Relaxed surfaces of MnB4 (P42/nmc)

Miller indices refer to the conventional cell with roughly a = 3.7 Å, c = 5.2 Å. A slab's termination, or an adsorbate's site, needn't be the most stable one. Unless it was free, the lattice is the bulk crystal's, which may come from another functional.

A (101) slab (64 B and 16 Mn atoms, net moment 11.5 μB), relaxed in r2SCAN with the first 26 atoms held:
80
Lattice="7.3417 0 0 3.6709 6.4156 0 0 0 26.3223" pbc="T T F"
B 5.506 5.286 11.611
B 9.177 5.286 11.611
Mn 1.835 3.093 12.004
Mn 5.506 3.093 12.004
Mn 3.671 6.301 12.004
Mn 7.342 6.301 12.004
B 3.671 4.109 12.397
B 7.342 4.109 12.397
B 5.506 6.319 13.093
B 9.177 6.319 13.093
B 0.903 1.435 13.161
B 2.768 1.435 13.161
B 4.574 1.435 13.161
B 6.438 1.435 13.161
B 2.739 3.645 13.857
B 4.603 3.645 13.857
B 6.41 3.645 13.857
B 8.274 3.645 13.857
B 3.671 5.176 13.926
B 7.342 5.176 13.926
B 1.835 0.97 14.622
B 5.506 0.97 14.622
Mn 3.671 1.986 15.014
Mn 7.342 1.986 15.014
Mn 5.506 5.194 15.014
Mn 9.177 5.194 15.014
B 5.506 4.379 8.1
B 9.177 4.38 8.099
B 3.671 0.785 8.293
B 7.341 0.785 8.297
B 4.594 5.81 8.251
B 6.418 5.811 8.251
B 8.265 5.811 8.252
B 10.089 5.811 8.251
B 1.834 2.906 8.671
B 5.508 2.905 8.674
Mn 1.835 0.964 9.029
Mn 5.506 0.964 9.032
Mn 3.67 4.163 8.958
Mn 7.342 4.163 8.958
B 3.67 2.117 9.331
B 7.344 2.118 9.331
B 5.507 4.138 10.228
B 9.179 4.139 10.228
B 4.57 5.783 10.193
B 6.441 5.782 10.192
B 8.24 5.781 10.192
B 10.114 5.78 10.192
B 0.913 1.522 10.937
B 2.756 1.525 10.934
B 4.585 1.525 10.942
B 6.425 1.523 10.949
B 3.671 3.078 10.899
B 7.34 3.077 10.901
B 10.859 6.154 15.473
B 7.467 6.363 15.452
B 8.258 3.494 15.729
B 4.611 3.583 15.689
B 6.382 3.516 15.773
B 2.706 3.544 15.894
B 5.462 2.103 16.048
B 1.111 0.554 16.135
B 1.841 2.067 16.073
B 7.343 4.859 16.267
B 10.139 5.109 16.834
B 4.159 1.168 16.854
B 4.428 5.582 16.941
B 8.504 5.947 16.93
Mn 1.735 0.629 18.191
Mn 5.569 1.752 18.286
Mn 8.274 4.332 18.293
B 3.94 0.071 18.5
B 3.484 1.786 18.507
Mn 3.981 4.191 18.611
B 9.449 6.029 18.566
B 2.041 2.608 18.716
B 6.349 5.185 18.668
B 7.175 0.549 18.799
B 7.672 2.253 18.832
B 6.428 3.542 18.822

A (103) slab (56 B and 14 Mn atoms, net moment 6.2 μB), relaxed in r2SCAN with the first 25 atoms held:
70
Lattice="3.6709 0 0 0 12.205 0 0 0 25.1982" pbc="T T F"
B 1.835 0.033 10.464
B 0.903 9.243 10.547
B 2.768 9.243 10.547
B 0 2.299 10.949
B 1.835 10.608 11.243
B 0.932 3.665 11.645
B 2.739 3.665 11.645
B 0 0.669 11.728
Mn 1.835 1.746 11.888
Mn 0 7.849 11.888
B 1.835 8.926 12.047
B 0.903 5.93 12.13
B 2.768 5.93 12.13
B 0 11.192 12.532
B 1.835 7.296 12.826
B 0.932 0.352 13.228
B 2.739 0.352 13.228
B 0 9.562 13.311
Mn 0 4.537 13.47
Mn 1.835 10.639 13.47
B 1.835 5.614 13.629
B 0.903 2.618 13.712
B 2.768 2.618 13.712
B 0 7.88 14.114
B 1.835 3.984 14.408
Mn 1.835 0.665 7.243
B 0.949 11.03 7.935
B 2.721 11.03 7.935
B 1.835 5.461 7.992
B 0 9.686 8.097
B 1.835 2.646 8.179
B 1.835 7.12 8.184
B 0 7.993 8.235
B 0.918 4.106 8.468
B 2.752 4.106 8.468
Mn 0 6.013 8.55
Mn 0 2.25 8.72
Mn 1.835 9.121 8.704
B 0.854 0.359 9.034
B 2.817 0.359 9.034
B 1.835 1.69 9.777
B 0.926 7.489 9.874
B 2.745 7.489 9.874
B 0 4.014 10.077
Mn 1.835 5.28 10.24
Mn 0 11.071 10.156
B 0 6.135 10.616
B 0.947 9.263 14.731
B 2.724 9.263 14.731
B 1.835 0.14 14.757
B 0 6.221 14.796
Mn 0 0.971 15.148
Mn 1.835 7.387 15.068
B 1.835 1.994 15.239
B 0.953 11.047 15.525
B 2.718 11.047 15.525
B 0 4.722 15.743
B 0.992 6.032 16.341
B 2.678 6.032 16.341
Mn 1.835 4.079 16.569
Mn 0 9.461 16.633
B 0.914 2.099 16.842
B 2.757 2.099 16.842
B 0 3.508 16.913
B 1.835 10.562 17.032
B 0.89 7.55 17.14
B 2.781 7.55 17.14
B 0 0.737 17.281
B 1.835 8.872 17.272
B 0 11.356 17.266

A (100) slab (48 B and 12 Mn atoms, net moment 11.9 μB), relaxed in r2SCAN with the first 24 atoms held:
60
Lattice="5.2616 0 0 0 7.3417 0 0 0 25.2638" pbc="T T F"
B 2.023 0 10.811
B 0.608 1.835 10.782
B 2.023 3.671 10.811
B 0.608 5.506 10.782
B 4.653 0.903 11.714
Mn 2.631 1.835 11.714
B 4.653 2.768 11.714
B 4.653 4.574 11.714
Mn 2.631 5.506 11.714
B 4.653 6.438 11.714
B 2.023 0 12.617
B 0.608 1.835 12.646
B 2.023 3.671 12.617
B 0.608 5.506 12.646
Mn 0 0 13.55
B 3.239 0.932 13.55
B 3.239 2.739 13.55
Mn 0 3.671 13.55
B 3.239 4.603 13.55
B 3.239 6.41 13.55
B 2.023 0 14.482
B 0.608 1.835 14.453
B 2.023 3.671 14.482
B 0.608 5.506 14.453
B 2.981 0 7.733
B 2.981 3.671 7.733
Mn 2.411 1.835 7.954
Mn 2.411 5.506 7.954
B 1.492 0 8.546
B 4.215 0.963 8.468
B 4.215 2.708 8.468
B 1.492 3.671 8.546
B 4.215 4.633 8.468
B 4.215 6.379 8.468
B 0.482 1.835 8.85
B 0.482 5.506 8.85
Mn 0.008 0 9.889
Mn 0.008 3.671 9.889
B 3.439 0.884 10.221
B 3.439 2.787 10.221
B 3.439 4.554 10.221
B 3.439 6.458 10.221
B 4.453 0.952 15.043
B 4.453 2.719 15.043
B 4.453 4.623 15.043
B 4.453 6.39 15.043
Mn 2.622 1.835 15.375
Mn 2.622 5.506 15.375
B 2.149 0 16.414
B 2.149 3.671 16.414
B 1.139 1.835 16.718
B 1.139 5.506 16.718
B 3.678 0.873 16.796
B 3.678 2.798 16.796
B 3.678 4.544 16.796
B 3.678 6.469 16.796
Mn 0.22 0 17.309
Mn 0.22 3.671 17.309
B 4.911 1.835 17.53
B 4.911 5.506 17.53

A (112) slab (48 B and 12 Mn atoms, net moment 7.9 μB), relaxed in r2SCAN:
60
Lattice="5.1914 0 0 0 7.3915 0 0 0 25.4503" pbc="T T F"
B 0.94 4.463 7.434
B 1.285 6.063 7.659
Mn 2.94 4.821 8.035
B 4.952 5.55 8.032
B 1.638 3.117 8.052
B 3.819 6.716 8.134
B 2.3 6.768 8.721
B 3.1 2.763 8.88
Mn 5.05 3.676 9.028
Mn 0.285 7.333 9.031
B 1.073 1.928 9.247
B 3.569 0.181 9.616
B 4.464 1.756 9.711
B 1.638 3.958 9.9
B 0.582 5.474 10.005
B 3.273 3.944 10.098
B 1.968 0.179 10.15
Mn 2.583 2.023 10.83
B 0.619 0.961 10.943
B 0.642 2.772 10.932
Mn 2.539 5.685 10.887
B 4.563 6.539 10.895
B 4.486 4.737 10.968
B 4.538 1.926 11.745
B 1.903 0.079 11.861
B 3.33 3.703 11.874
B 0.612 5.614 11.866
Mn 5.168 0.106 12.724
B 3.261 1.024 12.72
B 1.931 2.87 12.73
Mn 0.024 3.789 12.726
B 3.254 6.596 12.699
B 1.937 4.69 12.751
B 1.861 0.191 13.576
B 3.288 3.815 13.589
B 4.58 5.672 13.585
B 0.654 1.968 13.705
B 4.549 1.123 14.518
B 4.572 2.933 14.508
B 0.705 6.549 14.482
Mn 2.609 1.872 14.62
B 0.628 4.746 14.555
Mn 2.652 5.601 14.563
B 3.223 3.715 15.3
B 4.609 5.812 15.445
B 1.919 7.341 15.352
B 3.553 7.327 15.55
B 0.728 2.138 15.739
B 1.622 3.714 15.834
B 4.118 1.967 16.203
Mn 0.142 0.218 16.423
Mn 4.906 3.953 16.42
B 2.091 1.131 16.571
B 2.892 4.518 16.73
B 1.372 4.57 17.317
B 3.553 0.778 17.398
B 0.239 5.736 17.418
Mn 2.252 6.465 17.415
B 3.906 5.222 17.792
B 4.251 6.822 18.017
